Relaxed structures: P-3m1 SrMg2Sb2(0001) on P-421m BaSe3(100)

3 cells of SrMg2Sb2(0001) on 2 of BaSe3(100), with [1-100] along [01-1]; the film is strained by +3.6% and +3.4% in the plane and −2.1% along its normal. The learned potential PET-MAD placed the film on the substrate, for up to three pairs of terminations. DFT then relaxed up to 6 Å on each side of the interface, with the rest of the substrate held and the rest of the film rigid, and the same atoms of each slab alone.

The interface (14 Ba, 18 Mg, 18 Sb, 42 Se and 9 Sr atoms), relaxed in r2SCAN+rVV10:
101
Lattice="4.2286 7.3075 0 -4.2286 7.3075 0 0 0 60.48" pbc="T T F"
Se -2.121 9.313 6.825
Se 2.107 9.313 6.825
Se 0.778 3.45 8.123
Se 0.779 10.758 8.123
Ba 0.023 0.088 8.527
Ba 0.023 7.395 8.527
Se -2.148 4.957 9.519
Se 2.08 4.957 9.519
Se -2.055 8.767 10.605
Se 2.173 8.767 10.605
Ba 0.017 3.712 11.92
Ba 0.017 11.02 11.92
Se -0.733 7.349 12.002
Se 3.495 7.349 12.002
Se -2.056 5.91 13.346
Se 2.172 5.91 13.346
Se -2.172 9.564 14.205
Se 2.056 9.564 14.205
Ba 0 0 15.603
Se 0.724 3.654 15.603
Ba 0 7.308 15.603
Se 0.724 10.961 15.603
Se -2.172 5.051 17
Se 2.056 5.051 17
Se -2.056 8.705 17.859
Se 2.172 8.705 17.859
Ba 0 3.654 19.257
Se -0.724 7.308 19.257
Se 3.504 7.308 19.257
Ba 0 10.961 19.257
Se -2.056 5.91 20.654
Se 2.172 5.91 20.654
Se -2.172 9.564 21.513
Se 2.056 9.564 21.513
Ba 0 0 22.91
Se 0.724 3.654 22.91
Ba 0 7.308 22.91
Se 0.724 10.961 22.91
Se -2.172 5.051 24.308
Se 2.056 5.051 24.308
Se -2.056 8.705 25.167
Se 2.172 8.705 25.167
Ba -0.014 3.67 26.511
Se -0.722 7.274 26.529
Se 3.428 7.256 26.567
Ba -0.015 10.966 26.58
Se -2.045 5.896 28.045
Se 2.109 5.902 28.051
Se -2.239 9.571 28.702
Se 2.098 9.597 28.673
Ba 0.011 0.239 29.926
Ba -0.019 7.672 29.933
Se 0.808 11.17 29.899
Se 1.049 3.477 30.538
Mg 1.533 11.361 32.32
Se -0.722 12.92 32.395
Se -0.795 5.748 32.551
Mg -2.412 9.865 32.859
Mg 1.552 6.907 33.536
Sb 0.263 9.359 33.757
Sb -4.004 7.578 33.924
Sb 0.35 4.413 34.535
Sr -0.851 12.03 35.666
Sr -1.253 7.079 35.811
Sr 2.766 9.5 36.019
Sb -2.672 4.687 37.841
Sb 1.557 7.122 37.841
Sb -2.672 9.558 37.841
Mg 0.146 4.686 38.692
Mg -4.082 7.122 38.692
Mg 0.146 9.558 38.692
Mg -2.674 4.686 40.726
Mg 1.555 7.121 40.726
Mg -2.674 9.557 40.726
Sb 0.147 4.686 41.578
Sb -4.082 7.122 41.578
Sb 0.147 9.558 41.578
Sr -1.263 2.248 43.541
Sr -1.263 7.12 43.541
Sr -1.263 11.992 43.541
Sb -2.672 4.687 45.502
Sb 1.557 7.122 45.502
Sb -2.672 9.558 45.502
Mg 0.146 4.686 46.352
Mg -4.082 7.122 46.352
Mg 0.146 9.558 46.352
Mg -2.674 4.686 48.386
Mg 1.555 7.121 48.386
Mg -2.674 9.557 48.386
Sb 0.147 4.686 49.238
Sb -4.082 7.122 49.238
Sb 0.147 9.558 49.238
Sr -1.267 2.249 51.172
Sr -1.267 7.121 51.172
Sr -1.267 11.992 51.172
Sb -2.671 4.684 53.233
Sb 1.557 7.12 53.233
Sb -2.671 9.556 53.233
Mg 0.148 4.688 53.701
Mg -4.081 7.124 53.701
Mg 0.148 9.559 53.701

The strained slab of P-3m1 SrMg2Sb2(0001) alone (18 Mg, 18 Sb and 9 Sr atoms), relaxed in r2SCAN+rVV10:
45
Lattice="4.2286 7.3075 0 -4.2286 7.3075 0 0 0 33.6" pbc="T T F"
Mg -2.692 4.723 6.645
Mg 1.534 7.159 6.642
Mg -2.693 9.595 6.641
Sb 0.125 4.721 7.105
Sb -4.103 7.157 7.108
Sb 0.126 9.593 7.101
Sr -1.278 2.28 9.164
Sr -1.281 7.154 9.168
Sr -1.283 12.025 9.163
Sb -2.692 4.721 11.1
Sb 1.537 7.157 11.1
Sb -2.692 9.593 11.1
Mg 0.126 4.72 11.95
Mg -4.103 7.156 11.95
Mg 0.126 9.592 11.95
Mg -2.694 4.72 13.984
Mg 1.534 7.156 13.984
Mg -2.694 9.592 13.984
Sb 0.127 4.721 14.836
Sb -4.102 7.156 14.836
Sb 0.127 9.592 14.836
Sr -1.283 2.283 16.799
Sr -1.283 7.155 16.799
Sr -1.283 12.026 16.799
Sb -2.692 4.721 18.76
Sb 1.537 7.157 18.76
Sb -2.692 9.593 18.76
Mg 0.126 4.72 19.61
Mg -4.103 7.156 19.61
Mg 0.126 9.592 19.61
Mg -2.694 4.72 21.644
Mg 1.534 7.156 21.644
Mg -2.694 9.592 21.644
Sb 0.127 4.721 22.496
Sb -4.102 7.156 22.496
Sb 0.127 9.592 22.496
Sr -1.287 2.283 24.43
Sr -1.287 7.155 24.43
Sr -1.287 12.027 24.43
Sb -2.692 4.719 26.491
Sb 1.537 7.155 26.491
Sb -2.692 9.591 26.491
Mg 0.128 4.722 26.959
Mg -4.101 7.158 26.959
Mg 0.128 9.594 26.959
